Relaxed structures from a DFT study of a vacancy of W beside a vacancy of Se in free-standing monolayer 2H-WSe2

They can include metastable forms and reference structures, such as a clean host or a free molecule. Learned potentials proposed many of the starting structures, and made any amorphous part.

A slab (Se71W35, charge -2), relaxed in r2SCAN+rVV10:
106
Lattice="19.7951 0 0 -9.8975 17.143 0 0 0 19" pbc="T T F"
Se -1.654 4.848 7.797
Se 1.652 4.843 7.807
Se 9.897 13.283 7.823
Se -8.152 16.109 7.753
Se 8.157 16.116 7.779
Se 3.204 1.892 7.894
Se 6.573 1.909 7.905
Se 9.898 1.909 7.928
Se 13.226 1.909 7.911
Se 16.596 1.886 7.914
Se 4.934 4.754 7.908
Se 8.241 4.753 7.928
Se 11.555 4.753 7.93
Se 14.863 4.751 7.912
Se -3.307 7.639 7.901
Se 3.307 7.64 7.9
Se 6.593 7.607 7.916
Se 9.898 7.6 7.92
Se 13.202 7.606 7.916
Se 0 7.68 7.879
Se 11.557 10.45 7.898
Se -4.939 10.47 7.901
Se -1.649 10.498 7.9
Se 1.649 10.499 7.901
Se 4.941 10.472 7.903
Se 8.239 10.452 7.9
Se -6.574 13.299 7.87
Se -3.286 13.33 7.898
Se -0.001 13.344 7.91
Se 3.286 13.33 7.901
Se 6.575 13.305 7.88
Se -4.91 16.173 7.861
Se -1.644 16.194 7.913
Se 1.642 16.195 7.916
Se 4.908 16.171 7.866
Se -0.01 1.523 8.361
W 1.501 3.04 9.447
W -1.489 3.062 9.447
W 4.895 2.845 9.549
W -0.004 5.747 9.515
W 9.9 11.419 9.542
W 8.283 14.249 9.483
W -4.94 14.286 9.543
W 4.934 14.288 9.55
W 11.522 14.252 9.477
W 6.604 17.037 9.507
W -6.616 17.053 9.485
W 6.593 -0.001 9.565
W 9.895 0 9.584
W 13.2 -0.001 9.569
W 8.227 2.847 9.585
W 11.568 2.846 9.587
W 14.9 2.848 9.558
W -3.268 5.728 9.562
W 3.27 5.729 9.56
W 6.578 5.707 9.581
W 9.897 5.703 9.589
W 13.218 5.706 9.583
W -4.945 8.575 9.575
W -1.654 8.596 9.559
W 1.654 8.596 9.559
W 4.945 8.575 9.575
W 8.244 8.558 9.577
W 11.551 8.558 9.577
W -6.584 11.414 9.558
W -3.298 11.432 9.57
W -0.001 11.44 9.572
W 3.297 11.431 9.572
W 6.585 11.415 9.561
W -1.651 14.287 9.575
W 1.648 14.286 9.577
Se -8.369 16.256 11.015
Se 3.083 1.899 11.107
Se 16.721 1.898 11.107
Se 8.328 16.249 11.061
Se 6.538 1.901 11.231
Se 9.896 1.905 11.246
Se 13.256 1.901 11.235
Se 4.903 4.739 11.221
Se 14.893 4.741 11.226
Se -1.584 4.788 11.241
Se 1.584 4.785 11.232
Se 8.232 4.752 11.246
Se 11.563 4.753 11.247
Se -3.288 7.626 11.231
Se 0 7.636 11.205
Se 3.288 7.624 11.231
Se 6.589 7.613 11.243
Se 9.898 7.614 11.245
Se 13.207 7.614 11.243
Se -4.949 10.483 11.238
Se -1.65 10.487 11.235
Se 1.649 10.486 11.235
Se 4.949 10.482 11.239
Se 8.252 10.48 11.222
Se 11.546 10.48 11.222
Se -6.628 13.35 11.186
Se -3.313 13.34 11.231
Se -0.002 13.34 11.241
Se 3.308 13.337 11.234
Se 9.901 13.345 11.183
Se 6.629 13.352 11.189
Se -4.978 16.193 11.207
Se -1.663 16.194 11.239
Se 1.656 16.194 11.24
Se 4.959 16.188 11.221

A slab (Se71W35, charge -2, net moment 2 μB), relaxed in r2SCAN+rVV10:
106
Lattice="19.7951 0 0 -9.8975 17.143 0 0 0 19" pbc="T T F"
Se 6.572 1.91 7.843
Se 9.898 1.911 7.842
Se 13.224 1.91 7.843
Se -1.636 4.765 7.796
Se 1.637 4.765 7.797
Se 4.931 4.759 7.844
Se 8.243 4.762 7.84
Se 11.554 4.762 7.84
Se 14.865 4.758 7.845
Se -3.293 7.62 7.83
Se 0 7.615 7.843
Se 3.294 7.62 7.83
Se 6.596 7.619 7.836
Se 9.898 7.623 7.837
Se 13.2 7.619 7.836
Se -4.935 10.468 7.83
Se -1.643 10.474 7.828
Se 1.643 10.474 7.828
Se 4.935 10.467 7.83
Se 8.248 10.489 7.834
Se 11.548 10.488 7.833
Se -6.559 13.316 7.823
Se -3.279 13.324 7.831
Se 0 13.329 7.832
Se 3.279 13.324 7.831
Se 6.558 13.315 7.823
Se 9.898 13.388 7.849
Se -8.168 16.175 7.834
Se -4.898 16.176 7.82
Se -1.638 16.19 7.833
Se 1.638 16.19 7.833
Se 4.898 16.175 7.82
Se 8.17 16.173 7.837
Se 3.203 1.89 7.864
Se 16.595 1.888 7.866
Se 0.001 1.152 9.434
W 9.898 0 9.501
W 4.907 2.855 9.5
W 8.237 2.858 9.501
W 11.559 2.858 9.501
W 14.89 2.855 9.5
W -1.57 2.959 9.5
W 1.574 2.957 9.5
W -3.276 5.727 9.501
W 0 5.696 9.498
W 3.277 5.728 9.501
W 6.59 5.716 9.5
W 9.898 5.716 9.5
W 13.206 5.716 9.5
W -4.939 8.569 9.498
W -1.651 8.578 9.497
W 1.652 8.578 9.498
W 4.939 8.569 9.498
W 8.246 8.58 9.497
W 11.55 8.579 9.497
W -6.577 11.418 9.495
W -3.286 11.421 9.497
W 0 11.425 9.498
W 3.286 11.421 9.497
W 6.576 11.417 9.495
W 9.898 11.452 9.492
W -8.181 14.287 9.488
W -4.918 14.277 9.496
W -1.639 14.283 9.499
W 1.639 14.283 9.499
W 4.917 14.277 9.496
W 8.181 14.284 9.489
W -6.533 17.092 9.493
W -3.277 17.135 9.5
W 3.277 17.135 9.5
W 6.533 17.088 9.494
Se 3.199 1.886 11.131
Se 16.599 1.886 11.131
Se 9.898 13.391 11.129
Se -8.192 16.183 11.127
Se 8.189 16.181 11.131
Se 6.571 1.91 11.159
Se 9.898 1.911 11.161
Se 13.225 1.91 11.159
Se -1.632 4.772 11.204
Se 1.633 4.772 11.203
Se 4.93 4.759 11.157
Se 8.243 4.764 11.161
Se 11.553 4.764 11.161
Se 14.866 4.759 11.157
Se -3.293 7.623 11.167
Se 0 7.616 11.151
Se 3.294 7.623 11.167
Se 6.597 7.622 11.161
Se 9.898 7.626 11.158
Se 13.199 7.622 11.161
Se -4.937 10.47 11.163
Se -1.644 10.474 11.166
Se 1.644 10.474 11.167
Se 4.937 10.469 11.163
Se 8.25 10.492 11.155
Se 11.546 10.492 11.155
Se -6.566 13.319 11.163
Se -3.282 13.324 11.164
Se 0 13.327 11.166
Se 3.282 13.323 11.164
Se 6.565 13.318 11.164
Se -4.906 16.175 11.174
Se -1.639 16.188 11.168
Se 1.639 16.188 11.168
Se 4.904 16.174 11.175

A slab (Se71W35, charge -2, net moment 4 μB), relaxed in r2SCAN+rVV10:
106
Lattice="19.7951 0 0 -9.8975 17.143 0 0 0 19" pbc="T T F"
Se 3.284 1.874 7.784
Se 6.608 1.905 7.817
Se 9.905 1.906 7.837
Se -1.653 4.774 7.8
Se 1.641 4.8 7.764
Se 4.942 4.769 7.831
Se 8.252 4.767 7.832
Se 11.553 4.763 7.843
Se -3.302 7.625 7.833
Se 3.303 7.639 7.822
Se 6.601 7.629 7.834
Se 9.897 7.628 7.839
Se 13.196 7.62 7.839
Se -4.939 10.47 7.828
Se -1.642 10.47 7.83
Se 1.646 10.476 7.832
Se 4.941 10.48 7.839
Se 8.245 10.496 7.843
Se 11.542 10.491 7.834
Se -6.57 13.319 7.81
Se -3.274 13.316 7.82
Se 0.006 13.326 7.833
Se 3.287 13.326 7.844
Se 6.565 13.326 7.849
Se -8.164 16.183 7.796
Se -4.875 16.162 7.793
Se -1.628 16.183 7.824
Se 1.646 16.185 7.84
Se 16.528 1.847 7.879
Se 13.206 1.905 7.851
Se 14.859 4.752 7.866
Se -0.003 7.614 7.852
Se 9.886 13.389 7.857
Se 4.924 16.173 7.856
Se 8.235 16.194 7.92
W -6.534 17.084 9.431
Se 0 1.431 9.502
W 4.948 2.839 9.471
W 14.848 2.838 9.528
W 8.248 2.857 9.492
W 11.547 2.857 9.507
W 1.785 3.002 9.463
W 18.01 3.004 9.536
W -3.282 5.745 9.514
W 0 5.688 9.499
W 3.282 5.745 9.485
W 6.598 5.719 9.491
W 9.898 5.719 9.5
W 13.197 5.719 9.509
W -4.945 8.576 9.5
W -1.659 8.578 9.502
W 1.659 8.578 9.498
W 4.945 8.575 9.499
W 8.247 8.583 9.5
W 11.548 8.583 9.499
W -6.58 11.424 9.489
W -3.287 11.421 9.493
W 0 11.424 9.5
W 3.286 11.421 9.506
W 6.58 11.424 9.511
W 9.898 11.455 9.5
W -8.19 14.289 9.484
W -4.918 14.273 9.477
W -1.64 14.279 9.493
W 1.639 14.278 9.507
W 4.917 14.273 9.523
W 8.19 14.288 9.516
W -3.272 17.137 9.483
W 0 17.14 9.5
W 3.272 17.137 9.516
W 6.532 17.081 9.566
Se 3.268 1.849 11.12
Se 6.589 1.905 11.148
Se 4.936 4.752 11.133
Se 0.003 7.613 11.147
Se 9.909 13.388 11.143
Se -8.236 16.195 11.079
Se -4.926 16.175 11.142
Se 9.89 1.906 11.163
Se 13.187 1.905 11.182
Se 16.512 1.872 11.213
Se -1.641 4.801 11.236
Se 1.653 4.772 11.197
Se 8.242 4.763 11.156
Se 11.544 4.767 11.168
Se 14.853 4.769 11.168
Se -3.303 7.639 11.177
Se 3.301 7.625 11.166
Se 6.599 7.62 11.16
Se 9.897 7.628 11.16
Se 13.194 7.629 11.166
Se -4.942 10.48 11.161
Se -1.647 10.476 11.167
Se 1.641 10.47 11.17
Se 4.938 10.469 11.172
Se 8.253 10.491 11.165
Se 11.55 10.496 11.157
Se -6.566 13.327 11.15
Se -3.288 13.326 11.155
Se -0.007 13.326 11.167
Se 3.274 13.316 11.18
Se 6.569 13.318 11.19
Se -1.647 16.185 11.16
Se 1.627 16.183 11.175
Se 4.874 16.161 11.207
Se 8.163 16.182 11.203

A slab (Se71W35, charge -2, net moment 2 μB), relaxed in HSE06:
106
Lattice="19.7233 0 0 -9.8616 17.0809 0 0 0 19" pbc="T T F"
Se 6.549 1.904 7.846
Se 9.862 1.905 7.844
Se 13.175 1.904 7.846
Se 4.914 4.743 7.846
Se 8.213 4.746 7.842
Se 11.511 4.746 7.842
Se 14.81 4.741 7.846
Se -1.629 4.753 7.801
Se 1.63 4.754 7.801
Se -3.281 7.593 7.834
Se 0 7.592 7.844
Se 3.282 7.594 7.834
Se 6.572 7.593 7.839
Se 9.862 7.596 7.84
Se 13.152 7.592 7.839
Se -4.917 10.43 7.834
Se -1.638 10.437 7.832
Se 1.638 10.438 7.833
Se 4.917 10.431 7.834
Se 8.217 10.451 7.839
Se 11.506 10.45 7.839
Se -6.536 13.269 7.828
Se -3.268 13.276 7.834
Se 0 13.281 7.835
Se 3.267 13.276 7.835
Se 6.535 13.268 7.829
Se -8.14 16.117 7.845
Se -4.881 16.117 7.825
Se -1.632 16.131 7.836
Se 1.631 16.131 7.836
Se 4.88 16.116 7.826
Se 8.14 16.115 7.85
Se 3.193 1.883 7.87
Se 16.532 1.881 7.873
Se 9.862 13.337 7.857
W 9.861 0.001 9.5
Se 0.001 1.139 9.476
W 4.892 2.848 9.5
W 8.208 2.849 9.5
W 11.516 2.849 9.5
W 14.832 2.848 9.501
W -1.56 2.948 9.501
W 1.563 2.947 9.5
W -3.267 5.707 9.5
W 0 5.685 9.498
W 3.268 5.708 9.5
W 6.566 5.696 9.499
W 9.862 5.696 9.499
W 13.158 5.695 9.499
W -4.921 8.538 9.498
W -1.644 8.548 9.498
W 1.645 8.548 9.498
W 4.922 8.538 9.498
W 8.216 8.548 9.497
W 11.508 8.547 9.497
W -6.553 11.376 9.496
W -3.274 11.38 9.497
W 0 11.385 9.498
W 3.274 11.38 9.498
W 6.552 11.376 9.496
W 9.862 11.408 9.495
W -8.152 14.229 9.493
W -4.898 14.225 9.497
W -1.633 14.232 9.499
W 1.632 14.231 9.499
W 4.897 14.224 9.498
W 8.152 14.227 9.493
W -6.509 17.03 9.496
W 6.508 17.026 9.498
W -3.264 17.074 9.5
W 3.264 17.073 9.5
Se 3.192 1.88 11.127
Se 16.533 1.879 11.127
Se 9.862 13.338 11.13
Se -8.154 16.12 11.132
Se 8.15 16.117 11.134
Se 6.549 1.904 11.155
Se 9.862 1.905 11.157
Se 13.175 1.903 11.155
Se 4.913 4.744 11.153
Se 8.213 4.747 11.157
Se 11.511 4.747 11.157
Se 14.81 4.743 11.154
Se -1.626 4.759 11.199
Se 1.627 4.759 11.198
Se -3.281 7.596 11.163
Se 0 7.593 11.151
Se 3.282 7.596 11.163
Se 6.572 7.595 11.157
Se 9.862 7.598 11.155
Se 13.152 7.594 11.157
Se -4.919 10.431 11.16
Se -1.639 10.437 11.163
Se 1.638 10.437 11.163
Se 4.919 10.432 11.16
Se 8.219 10.452 11.153
Se 11.505 10.452 11.153
Se -6.539 13.27 11.162
Se -3.269 13.276 11.161
Se -0.001 13.28 11.162
Se 3.268 13.275 11.162
Se 6.539 13.269 11.163
Se -4.885 16.116 11.171
Se -1.632 16.13 11.164
Se 1.631 16.13 11.164
Se 4.883 16.114 11.172

A slab (Se71W35, charge -2), relaxed in HSE06:
106
Lattice="19.7233 0 0 -9.8616 17.0809 0 0 0 19" pbc="T T F"
Se 6.522 1.9 7.846
Se 9.862 1.902 7.845
Se 13.202 1.9 7.847
Se 4.896 4.726 7.843
Se 8.205 4.735 7.846
Se 11.519 4.735 7.846
Se 14.828 4.726 7.844
Se -1.601 4.802 7.774
Se 1.601 4.802 7.773
Se -3.285 7.6 7.84
Se 0 7.646 7.829
Se 3.284 7.6 7.839
Se 6.566 7.58 7.84
Se 9.862 7.578 7.839
Se 13.157 7.579 7.841
Se -4.923 10.433 7.832
Se 4.923 10.433 7.832
Se 8.214 10.428 7.844
Se 11.509 10.428 7.844
Se -1.643 10.453 7.836
Se 1.643 10.453 7.836
Se -6.565 13.272 7.85
Se -3.279 13.28 7.837
Se 0 13.291 7.835
Se 3.278 13.28 7.837
Se 6.565 13.272 7.849
Se 9.861 13.274 7.826
Se -4.889 16.112 7.812
Se -1.639 16.134 7.841
Se 1.639 16.134 7.841
Se 4.889 16.111 7.813
Se 3.09 1.88 7.928
Se 16.634 1.88 7.929
Se -8.177 16.111 7.871
Se 8.178 16.111 7.873
W 9.862 0.002 9.5
Se 0.001 1.133 9.5
W 4.861 2.846 9.5
W 8.195 2.837 9.5
W 11.528 2.837 9.5
W 14.862 2.846 9.501
W -1.393 3.084 9.501
W 1.394 3.084 9.5
W -3.257 5.703 9.5
W 3.257 5.702 9.499
W 6.548 5.682 9.499
W 9.862 5.683 9.5
W 13.175 5.682 9.5
W 0 5.759 9.5
W -4.925 8.542 9.5
W 4.925 8.542 9.499
W 8.215 8.524 9.499
W 11.508 8.524 9.499
W -1.643 8.563 9.5
W 1.643 8.563 9.499
W -6.553 11.367 9.5
W -3.285 11.384 9.5
W 0 11.398 9.499
W 3.284 11.384 9.499
W 6.553 11.367 9.499
W 9.862 11.383 9.5
W -4.903 14.235 9.5
W -1.638 14.231 9.5
W 1.638 14.231 9.5
W 4.903 14.235 9.5
W 8.236 14.193 9.501
W 11.486 14.194 9.5
W -6.533 16.956 9.501
W 6.533 16.956 9.501
W -3.285 17.074 9.5
W 3.285 17.074 9.501
Se 3.09 1.88 11.073
Se 16.634 1.881 11.073
Se -8.177 16.11 11.131
Se 8.177 16.11 11.13
Se 6.522 1.9 11.154
Se 9.861 1.902 11.155
Se 13.201 1.9 11.154
Se 4.896 4.727 11.156
Se 8.205 4.735 11.153
Se 11.518 4.735 11.154
Se 14.827 4.726 11.157
Se -1.601 4.802 11.227
Se 1.601 4.803 11.226
Se -3.284 7.601 11.16
Se 0 7.646 11.17
Se 3.284 7.601 11.159
Se 6.566 7.58 11.158
Se 9.861 7.578 11.159
Se 13.157 7.58 11.159
Se -4.923 10.433 11.167
Se 4.923 10.433 11.166
Se 8.214 10.427 11.155
Se 11.509 10.427 11.155
Se -1.643 10.453 11.163
Se 1.643 10.453 11.162
Se -6.565 13.272 11.151
Se -3.278 13.279 11.163
Se 0 13.29 11.165
Se 3.278 13.279 11.163
Se 6.564 13.271 11.151
Se 9.861 13.274 11.175
Se -4.889 16.111 11.188
Se -1.639 16.134 11.159
Se 1.639 16.134 11.16
Se 4.889 16.111 11.188

A slab (Se71W35, charge +2, net moment 2 μB), relaxed in HSE06:
106
Lattice="19.7233 0 0 -9.8616 17.0809 0 0 0 19" pbc="T T F"
Se 6.541 1.911 7.843
Se 9.861 1.909 7.833
Se 13.181 1.912 7.843
Se 4.918 4.749 7.835
Se 8.214 4.743 7.839
Se 11.509 4.743 7.839
Se 14.805 4.749 7.836
Se -1.632 4.789 7.769
Se 1.632 4.788 7.768
Se -3.291 7.602 7.837
Se 0 7.61 7.846
Se 3.291 7.602 7.837
Se 6.575 7.587 7.833
Se 9.861 7.587 7.837
Se 13.148 7.587 7.833
Se -4.923 10.429 7.836
Se -1.64 10.447 7.832
Se 1.639 10.447 7.832
Se 4.923 10.429 7.836
Se 8.219 10.432 7.836
Se 11.504 10.432 7.836
Se -6.519 13.244 7.805
Se 6.518 13.243 7.804
Se -3.272 13.283 7.839
Se 0 13.292 7.832
Se 3.272 13.283 7.839
Se -4.898 16.113 7.81
Se -1.64 16.144 7.839
Se 1.64 16.144 7.839
Se 4.899 16.113 7.81
Se 3.168 1.894 7.881
Se 16.555 1.894 7.881
Se 9.862 13.316 7.872
Se -8.177 16.078 7.893
Se 8.178 16.077 7.896
W 6.564 0.004 9.5
W 9.861 0.019 9.5
W 13.159 0.004 9.5
Se -0.001 1.246 9.5
W 8.209 2.844 9.5
W 11.514 2.844 9.5
W 4.886 2.865 9.5
W 14.836 2.864 9.5
W -1.559 3.066 9.5
W 1.558 3.066 9.5
W -3.27 5.698 9.5
W 0 5.678 9.5
W 3.27 5.698 9.5
W 6.564 5.693 9.5
W 9.861 5.693 9.5
W 13.159 5.693 9.5
W 4.935 8.537 9.5
W 8.215 8.535 9.5
W 11.508 8.535 9.5
W 14.788 8.537 9.5
W -1.65 8.555 9.5
W 1.649 8.555 9.5
W -6.567 11.375 9.5
W -3.28 11.382 9.5
W 0 11.395 9.5
W 3.28 11.382 9.5
W 6.566 11.375 9.5
W 9.862 11.381 9.5
W -8.1 14.176 9.5
W -4.924 14.228 9.5
W -1.634 14.242 9.5
W 1.634 14.242 9.5
W 4.924 14.228 9.5
W 8.099 14.174 9.5
W -6.505 17.024 9.5
W 6.506 17.025 9.5
Se 3.167 1.893 11.118
Se 16.555 1.894 11.119
Se 9.862 13.316 11.128
Se -8.178 16.078 11.106
Se 8.177 16.077 11.105
Se 6.541 1.911 11.156
Se 9.861 1.909 11.167
Se 13.181 1.912 11.157
Se 4.918 4.749 11.164
Se 8.214 4.743 11.161
Se 11.509 4.743 11.161
Se 14.805 4.749 11.164
Se -1.632 4.789 11.232
Se 1.632 4.788 11.231
Se -3.291 7.602 11.163
Se 0 7.61 11.154
Se 3.291 7.602 11.163
Se 6.575 7.587 11.167
Se 9.861 7.587 11.163
Se 13.148 7.587 11.167
Se -4.923 10.429 11.164
Se -1.64 10.447 11.168
Se 1.639 10.447 11.168
Se 4.923 10.428 11.164
Se 8.219 10.432 11.164
Se 11.504 10.432 11.164
Se -6.519 13.244 11.195
Se 6.518 13.243 11.196
Se -3.272 13.283 11.161
Se 0 13.292 11.168
Se 3.272 13.283 11.161
Se -4.899 16.113 11.19
Se -1.641 16.144 11.161
Se 1.64 16.144 11.161
Se 4.899 16.113 11.19

A slab (Se71W35, charge +2, net moment 2 μB), relaxed in rev-vdW-DF2:
106
Lattice="19.8263 0 0 -9.9132 17.1701 0 0 0 19" pbc="T T F"
Se 6.573 1.92 7.822
Se 9.913 1.918 7.82
Se 13.254 1.92 7.822
Se -1.623 4.798 7.761
Se 1.624 4.798 7.762
Se 4.935 4.767 7.812
Se 8.25 4.769 7.816
Se 11.576 4.769 7.816
Se 14.891 4.767 7.812
Se -3.297 7.636 7.813
Se 3.297 7.636 7.813
Se 6.606 7.624 7.815
Se 9.913 7.622 7.821
Se 13.221 7.624 7.815
Se 0 7.653 7.809
Se -4.946 10.479 7.817
Se -1.65 10.501 7.815
Se 1.651 10.501 7.815
Se 4.946 10.479 7.817
Se 8.26 10.488 7.814
Se 11.567 10.488 7.814
Se -6.557 13.315 7.784
Se 6.558 13.314 7.784
Se -3.29 13.358 7.818
Se 0 13.362 7.813
Se 3.291 13.358 7.818
Se -4.94 16.204 7.799
Se -1.653 16.23 7.814
Se 1.653 16.23 7.815
Se 4.941 16.204 7.8
Se 3.166 1.923 7.871
Se 16.66 1.923 7.871
Se 9.914 13.383 7.852
Se -8.234 16.169 7.874
Se 8.234 16.168 7.875
W 6.601 0.003 9.499
W 9.913 0.008 9.499
W 13.226 0.003 9.5
Se -0.001 1.13 9.503
W 4.909 2.881 9.5
W 8.247 2.866 9.499
W 11.579 2.867 9.499
W 14.917 2.881 9.5
W 1.467 3.049 9.5
W -1.467 3.05 9.5
W -3.286 5.73 9.5
W 0 5.741 9.5
W 3.287 5.731 9.5
W 6.59 5.718 9.499
W 9.913 5.71 9.499
W 13.236 5.718 9.499
W -4.951 8.572 9.499
W -1.646 8.594 9.499
W 1.647 8.594 9.499
W 4.951 8.572 9.499
W 8.256 8.584 9.499
W 11.57 8.584 9.499
W -6.601 11.433 9.499
W -3.299 11.447 9.499
W 3.3 11.447 9.499
W 6.601 11.434 9.499
W 9.914 11.436 9.499
W 0 11.454 9.499
W -8.149 14.258 9.499
W -4.955 14.297 9.499
W -1.643 14.322 9.499
W 1.643 14.322 9.499
W 4.955 14.297 9.5
W 8.149 14.257 9.5
W -6.563 17.142 9.5
W 6.563 17.142 9.5
Se 3.166 1.923 11.129
Se 16.66 1.923 11.129
Se 9.914 13.383 11.147
Se -8.234 16.168 11.125
Se 8.233 16.167 11.125
Se 6.573 1.92 11.177
Se 9.913 1.917 11.179
Se 13.254 1.92 11.177
Se -1.623 4.799 11.239
Se 1.624 4.799 11.238
Se 4.935 4.767 11.187
Se 8.251 4.769 11.182
Se 11.576 4.769 11.183
Se 14.891 4.767 11.187
Se -3.297 7.636 11.186
Se 3.297 7.636 11.186
Se 6.606 7.624 11.184
Se 9.913 7.622 11.178
Se 13.221 7.625 11.184
Se 0 7.654 11.19
Se -4.946 10.479 11.182
Se -1.65 10.501 11.184
Se 1.651 10.501 11.184
Se 4.946 10.479 11.182
Se 8.26 10.488 11.185
Se 11.567 10.488 11.185
Se -6.557 13.314 11.215
Se 6.557 13.314 11.215
Se -3.29 13.358 11.181
Se 0 13.362 11.185
Se 3.291 13.358 11.181
Se -4.94 16.204 11.2
Se -1.653 16.23 11.184
Se 1.653 16.23 11.184
Se 4.94 16.204 11.2

A slab (Se71W35, charge +1, net moment 1 μB), relaxed in rev-vdW-DF2:
106
Lattice="19.8263 0 0 -9.9132 17.1701 0 0 0 19" pbc="T T F"
Se 6.57 1.919 7.823
Se 9.913 1.918 7.817
Se 13.257 1.919 7.823
Se -1.623 4.801 7.762
Se 1.624 4.801 7.762
Se 4.937 4.77 7.817
Se 8.253 4.766 7.82
Se 11.573 4.766 7.82
Se 14.889 4.769 7.818
Se -3.302 7.636 7.816
Se 3.302 7.637 7.816
Se 6.605 7.624 7.813
Se 9.913 7.623 7.818
Se 13.221 7.624 7.813
Se 0 7.658 7.818
Se -4.947 10.482 7.816
Se -1.649 10.503 7.813
Se 1.649 10.503 7.813
Se 4.947 10.482 7.817
Se 8.262 10.485 7.817
Se 11.565 10.485 7.817
Se -6.558 13.315 7.785
Se 6.557 13.314 7.785
Se -3.293 13.356 7.819
Se 0 13.364 7.813
Se 3.292 13.356 7.819
Se 9.913 13.383 7.849
Se -4.937 16.203 7.795
Se -1.652 16.229 7.817
Se 1.652 16.229 7.817
Se 4.937 16.203 7.795
Se 3.164 1.919 7.874
Se 16.663 1.918 7.875
Se -8.232 16.167 7.875
Se 8.232 16.166 7.877
W 6.599 0.002 9.499
W 9.913 0.014 9.499
W 13.228 0.002 9.499
Se 0 1.137 9.501
W 4.909 2.88 9.499
W 8.247 2.858 9.499
W 11.58 2.858 9.499
W 14.918 2.879 9.5
W -1.469 3.052 9.501
W 1.47 3.052 9.5
W -3.28 5.728 9.5
W 0 5.736 9.5
W 3.28 5.728 9.499
W 6.595 5.722 9.499
W 9.913 5.718 9.499
W 13.232 5.722 9.499
W -1.655 8.601 9.499
W 1.655 8.601 9.499
W 4.956 8.578 9.499
W 8.256 8.577 9.498
W 11.57 8.577 9.498
W 14.871 8.578 9.499
W -6.602 11.434 9.498
W -3.298 11.445 9.498
W 3.298 11.444 9.498
W 6.602 11.433 9.499
W 9.913 11.443 9.498
W 0 11.457 9.498
W -8.153 14.253 9.499
W -4.956 14.302 9.498
W -1.645 14.319 9.498
W 1.645 14.319 9.498
W 4.956 14.302 9.499
W 8.153 14.251 9.499
W -6.559 17.132 9.498
W 6.558 17.13 9.5
Se 3.165 1.918 11.124
Se 16.662 1.918 11.125
Se 9.913 13.383 11.148
Se -8.235 16.167 11.121
Se 8.231 16.165 11.124
Se 6.57 1.919 11.176
Se 9.913 1.918 11.181
Se 13.256 1.918 11.176
Se -1.624 4.802 11.238
Se 1.624 4.801 11.238
Se 4.938 4.77 11.181
Se 8.254 4.766 11.177
Se 11.573 4.766 11.177
Se 14.889 4.77 11.181
Se -3.302 7.637 11.182
Se 3.302 7.637 11.182
Se 6.606 7.624 11.184
Se 9.913 7.623 11.179
Se 13.221 7.625 11.184
Se 0 7.658 11.181
Se -4.947 10.482 11.18
Se -1.649 10.503 11.184
Se 1.649 10.503 11.184
Se 4.947 10.482 11.18
Se 8.262 10.485 11.18
Se 11.565 10.485 11.18
Se -6.557 13.314 11.212
Se 6.557 13.314 11.213
Se -3.293 13.356 11.177
Se 0 13.364 11.184
Se 3.292 13.356 11.178
Se -4.937 16.203 11.202
Se -1.652 16.229 11.18
Se 1.651 16.229 11.18
Se 4.936 16.202 11.203

A slab (Se71W35), relaxed in rev-vdW-DF2:
106
Lattice="19.8263 0 0 -9.9132 17.1701 0 0 0 19" pbc="T T F"
Se 6.577 1.918 7.818
Se 9.915 1.919 7.82
Se 13.256 1.918 7.827
Se -1.619 4.773 7.772
Se 1.617 4.782 7.763
Se 4.939 4.77 7.815
Se 8.255 4.771 7.821
Se 11.573 4.77 7.823
Se 14.89 4.763 7.823
Se -3.298 7.622 7.817
Se 0 7.644 7.817
Se 3.299 7.627 7.817
Se 6.607 7.632 7.817
Se 9.912 7.634 7.82
Se 13.22 7.629 7.815
Se -4.942 10.477 7.812
Se -1.646 10.491 7.812
Se 1.649 10.493 7.815
Se 4.943 10.479 7.82
Se 8.261 10.504 7.822
Se 11.56 10.503 7.816
Se -6.56 13.322 7.79
Se -3.284 13.347 7.811
Se 3.289 13.35 7.822
Se 6.554 13.319 7.808
Se 0.002 13.353 7.814
Se -8.163 16.184 7.805
Se -4.903 16.204 7.789
Se -1.641 16.222 7.813
Se 1.646 16.222 7.818
Se 4.924 16.206 7.814
Se 3.17 1.92 7.862
Se 16.663 1.904 7.894
Se 9.91 13.426 7.859
Se 8.199 16.182 7.868
W 6.62 0 9.495
W 9.913 0.009 9.499
W 13.205 0 9.503
Se 0.002 1.063 9.5
W 4.914 2.877 9.491
W 8.248 2.861 9.497
W 11.58 2.861 9.501
W 14.914 2.877 9.508
W -1.445 3.019 9.509
W 1.448 3.019 9.492
W -3.277 5.716 9.503
W 0 5.725 9.5
W 3.277 5.716 9.497
W 6.595 5.726 9.498
W 9.914 5.726 9.499
W 13.232 5.726 9.5
W -4.95 8.576 9.496
W -1.652 8.588 9.498
W 1.652 8.589 9.499
W 4.95 8.576 9.501
W 8.258 8.59 9.5
W 11.569 8.591 9.497
W -6.592 11.431 9.492
W -3.293 11.439 9.494
W 0 11.446 9.498
W 3.293 11.439 9.502
W 6.591 11.43 9.505
W 9.913 11.469 9.498
W -8.148 14.307 9.495
W -4.937 14.298 9.488
W -1.642 14.311 9.495
W 1.641 14.311 9.501
W 4.936 14.298 9.509
W 8.147 14.305 9.502
W -6.544 17.126 9.471
W 6.544 17.124 9.528
Se 3.166 1.905 11.106
Se 16.658 1.918 11.137
Se 9.916 13.426 11.138
Se -8.203 16.186 11.127
Se 6.572 1.917 11.171
Se 9.912 1.919 11.178
Se 13.249 1.918 11.18
Se -1.617 4.782 11.237
Se 1.62 4.775 11.228
Se 4.938 4.764 11.176
Se 8.254 4.77 11.175
Se 11.572 4.772 11.177
Se 14.887 4.77 11.184
Se -3.3 7.628 11.181
Se 0 7.645 11.181
Se 3.298 7.623 11.181
Se 6.607 7.629 11.182
Se 9.914 7.635 11.177
Se 13.22 7.633 11.18
Se -4.943 10.48 11.176
Se -1.649 10.493 11.181
Se 1.646 10.491 11.185
Se 4.942 10.477 11.185
Se 8.266 10.503 11.18
Se 11.565 10.505 11.174
Se -6.555 13.32 11.188
Se -3.289 13.35 11.174
Se 3.283 13.346 11.185
Se 6.559 13.321 11.206
Se -0.003 13.353 11.183
Se -4.925 16.206 11.184
Se -1.646 16.221 11.179
Se 1.64 16.221 11.184
Se 4.902 16.202 11.208
Se 8.16 16.181 11.194
